Relaxed structures: P63/mmc Li3P(0001) on P63/mmc YSF(0001)

2 cells of Li3P(0001) on 2 of YSF(0001), with [11-20] along [1-210]; the film is strained by −4.6% and −4.6% in the plane and −1.0% along its normal. The learned potential PET-MAD placed the film on the substrate, for up to three pairs of terminations. DFT then relaxed up to 6 Å on each side of the interface, with the rest of the substrate held and the rest of the film rigid, and the same atoms of each slab alone.

The interface (12 F, 36 Li, 12 P, 12 S and 12 Y atoms), relaxed in r2SCAN+rVV10:
84
Lattice="2.0133 3.4872 0 -6.04 3.4872 0 0 0 60.48" pbc="T T F"
F -4.237 2.468 6.509
F -0.243 0.143 6.581
Y -4.265 4.778 6.883
S -4.038 4.656 9.393
S 0.027 4.632 9.452
Y -1.958 3.451 10.826
Y 1.96 3.517 10.909
S -4.027 2.325 12.312
S 0 2.325 12.312
F 0 0 15.046
F -2.013 1.162 15.046
Y -4.027 2.325 15.046
Y 0 2.325 15.046
F -2.013 3.487 15.046
F -4.027 4.65 15.046
S -4.027 2.325 17.781
S 0 2.325 17.781
Y 0 0 19.223
Y -2.013 3.487 19.223
S -2.013 1.162 20.666
S -4.027 4.65 20.666
F 0 0 23.4
Y -2.013 1.162 23.4
F -4.027 2.325 23.4
F 0 2.325 23.4
F -2.013 3.487 23.4
Y -4.027 4.65 23.4
S -3.95 4.604 26.112
S -0.064 4.685 26.163
Y 2.001 3.493 27.452
Y -1.981 3.467 27.694
S 0.099 2.266 29.012
S -2.123 5.873 29.053
Y -4.121 4.703 30.934
F -2.348 3.678 31.24
F -3.853 6.873 31.33
Li -1.636 3.269 32.777
Li 1.639 3.702 33.023
Li -2.124 5.875 33.813
P -4.225 4.763 33.964
P -0.146 4.733 34.282
Li -0.148 2.409 34.614
Li -2.253 3.625 35.294
Li 1.981 3.505 35.37
Li -4.153 4.722 36.693
Li -0.163 4.743 36.705
Li -0.147 2.408 37.926
P -2.16 3.571 37.934
P 1.881 3.562 37.903
Li -2.149 5.889 37.949
Li -4.168 4.73 39.179
Li -0.141 4.73 39.179
Li -2.154 3.568 40.452
Li 1.872 3.568 40.452
Li -0.141 2.405 41.679
P -4.167 4.73 41.68
P -0.141 4.73 41.68
Li -2.154 5.892 41.679
Li -2.155 3.567 42.908
Li 1.872 3.567 42.908
Li -4.168 4.73 44.18
Li -0.141 4.73 44.18
Li -4.167 2.406 45.407
Li -0.141 2.405 45.407
P -2.154 3.568 45.408
P 1.873 3.568 45.408
Li -4.168 4.73 46.636
Li -0.141 4.73 46.636
Li -2.154 3.568 47.908
Li 1.872 3.568 47.908
Li -0.141 2.405 49.136
P -4.167 4.73 49.136
P -0.141 4.73 49.136
Li -2.154 5.892 49.136
Li -0.143 0.084 50.366
Li -2.156 3.571 50.366
Li -2.155 1.246 51.638
Li -4.169 4.733 51.638
Li -4.168 2.406 52.766
Li -0.141 2.406 52.766
P -0.141 0.081 52.895
P -2.154 3.568 52.895
Li -2.154 1.244 54.054
Li -4.168 4.731 54.054

The strained slab of P63/mmc Li3P(0001) alone (36 Li and 12 P atoms), relaxed in r2SCAN+rVV10:
48
Lattice="2.0133 3.4872 0 -6.04 3.4872 0 0 0 34.56" pbc="T T F"
Li -2.152 3.565 6.714
Li 1.874 3.566 6.714
P -4.167 4.729 7.859
P -0.141 4.729 7.859
Li -0.139 2.403 7.958
Li -2.152 5.89 7.956
Li -2.152 3.565 9.141
Li 1.875 3.565 9.14
Li -4.166 4.728 10.424
Li -0.138 4.727 10.424
Li -0.138 2.402 11.67
P -2.15 3.564 11.664
P 1.877 3.564 11.664
Li -2.151 5.889 11.668
Li -4.164 4.727 12.91
Li -0.138 4.727 12.91
Li -2.151 3.565 14.183
Li 1.876 3.565 14.183
Li -0.137 2.402 15.41
P -4.164 4.727 15.411
P -0.137 4.727 15.411
Li -2.151 5.889 15.41
Li -2.151 3.564 16.638
Li 1.875 3.564 16.638
Li -4.164 4.727 17.911
Li -0.138 4.727 17.911
Li -0.137 2.402 19.138
P -2.151 3.565 19.139
P 1.876 3.565 19.139
Li -2.151 5.89 19.138
Li -4.164 4.727 20.366
Li -0.138 4.727 20.366
Li -2.151 3.565 21.639
Li 1.876 3.565 21.639
Li -0.137 2.402 22.866
P -4.164 4.727 22.867
P -0.137 4.727 22.867
Li -2.151 5.889 22.866
Li -0.14 0.081 24.097
Li -2.153 3.568 24.097
Li -2.152 1.243 25.368
Li -4.165 4.73 25.368
Li -0.138 2.403 26.497
Li -2.151 5.891 26.497
P -2.151 3.565 26.626
P 1.876 3.565 26.626
Li -4.165 4.728 27.784
Li -0.138 4.728 27.784
